Relaxed structures: Fm-3m HfN(100) on Pm-3m AuZn(110)

4 cells of HfN(100) on 3 of AuZn(110), with [001] along [1-10]; the film is strained by +4.3% and −1.6% in the plane and −0.2% along its normal. The learned potential PET-MAD placed the film on the substrate, for up to three pairs of terminations. DFT then relaxed up to 6 Å on each side of the interface, with the rest of the substrate held and the rest of the film rigid, and the same atoms of each slab alone.

The interface (18 Au, 24 Hf, 24 N and 18 Zn atoms), relaxed in r2SCAN+rVV10:
84
Lattice="0 4.4404 0 -9.4196 0 0 0 0 38.4" pbc="T T F"
Au -6.284 2.216 6.646
Au -3.144 2.216 6.646
Au -0.004 2.216 6.646
Zn -7.852 4.438 6.557
Zn -4.712 4.438 6.557
Zn -1.573 4.438 6.557
Zn -7.852 2.22 8.828
Zn -4.712 2.22 8.828
Zn -1.573 2.22 8.828
Au -6.28 4.438 8.863
Au -3.14 4.438 8.863
Au 0 4.438 8.863
Zn -7.85 0 11.046
Zn -4.71 0 11.046
Zn -1.57 0 11.046
Au -6.28 2.22 11.046
Au -3.14 2.22 11.046
Au 0 2.22 11.046
Zn -7.857 2.182 13.244
Zn -4.699 2.179 13.242
Zn -1.568 2.166 13.229
Au -3.133 4.38 13.232
Au -0.003 4.387 13.234
Au -6.277 4.424 13.258
Au -3.113 2.086 15.438
Au -0.022 2.102 15.441
Au -6.273 2.243 15.413
Zn -1.566 4.31 15.514
Zn -7.881 4.389 15.502
Zn -4.669 4.379 15.505
Zn -7.838 2.264 17.634
Zn -4.713 2.25 17.65
Au -6.274 0.152 17.686
Zn -1.565 2.125 17.686
Au -3.103 4.325 17.821
Au -0.019 4.356 17.825
Hf -1.488 0.747 20.416
Hf -6.192 0.823 20.443
Hf -8.568 3.029 20.448
Hf -3.821 3.018 20.451
N -8.518 0.806 20.642
N -3.869 0.802 20.64
N -6.194 3.02 20.623
N -1.485 2.977 20.614
N -6.195 0.796 22.694
N -1.484 0.779 22.669
N -8.551 3.018 22.68
N -3.836 3.017 22.683
Hf -8.554 0.798 22.801
Hf -3.833 0.795 22.803
Hf -6.194 3.018 22.802
Hf -1.484 2.999 22.8
Hf -6.193 0.794 25.007
Hf -1.483 0.796 24.999
Hf -8.553 3.015 25.002
Hf -3.834 3.015 25.002
N -8.543 0.794 25.069
N -3.842 0.794 25.069
N -6.193 3.014 25.071
N -1.484 3.02 25.07
Hf -8.547 0.796 27.269
N -6.192 0.796 27.269
Hf -3.837 0.796 27.269
N -1.483 0.796 27.269
N -8.547 3.016 27.269
Hf -6.192 3.016 27.269
N -3.837 3.016 27.269
Hf -1.483 3.016 27.269
N -8.545 0.795 29.537
Hf -6.189 0.795 29.513
N -3.835 0.795 29.537
Hf -1.48 0.795 29.513
Hf -8.544 3.015 29.513
N -6.19 3.015 29.537
Hf -3.835 3.015 29.513
N -1.48 3.015 29.537
Hf -8.544 0.796 31.663
Hf -3.834 0.796 31.663
Hf -6.189 3.016 31.663
Hf -1.48 3.016 31.663
N -6.19 0.796 31.854
N -1.48 0.796 31.854
N -8.544 3.016 31.854
N -3.835 3.016 31.854

The strained slab of Fm-3m HfN(100) alone (24 Hf and 24 N atoms), relaxed in r2SCAN+rVV10:
48
Lattice="0 4.4404 0 -9.4196 0 0 0 0 25.6" pbc="T T F"
N -8.541 0.811 7.141
N -3.832 0.811 7.141
N -6.186 3.031 7.141
N -1.477 3.031 7.141
Hf -6.186 0.811 7.308
Hf -1.477 0.811 7.308
Hf -8.541 3.031 7.308
Hf -3.832 3.031 7.308
N -6.186 0.811 9.39
N -1.476 0.811 9.39
N -8.541 3.031 9.39
N -3.831 3.031 9.39
Hf -8.541 0.811 9.493
Hf -3.831 0.811 9.493
Hf -6.186 3.031 9.493
Hf -1.476 3.031 9.493
Hf -6.186 0.811 11.634
Hf -1.476 0.811 11.634
Hf -8.54 3.031 11.634
Hf -3.831 3.031 11.634
N -8.54 0.811 11.74
N -3.831 0.811 11.74
N -6.186 3.031 11.74
N -1.476 3.031 11.74
Hf -8.54 0.811 13.918
N -6.186 0.811 13.918
Hf -3.831 0.811 13.918
N -1.476 0.811 13.918
N -8.54 3.031 13.918
Hf -6.186 3.031 13.918
N -3.831 3.031 13.918
Hf -1.476 3.031 13.918
N -8.538 0.811 16.186
Hf -6.183 0.811 16.162
N -3.829 0.811 16.186
Hf -1.473 0.811 16.162
Hf -8.537 3.031 16.162
N -6.183 3.031 16.186
Hf -3.828 3.031 16.162
N -1.474 3.031 16.186
Hf -8.537 0.812 18.312
Hf -3.828 0.812 18.312
Hf -6.182 3.032 18.312
Hf -1.473 3.032 18.312
N -6.183 0.811 18.503
N -1.473 0.811 18.503
N -8.538 3.032 18.503
N -3.828 3.032 18.503
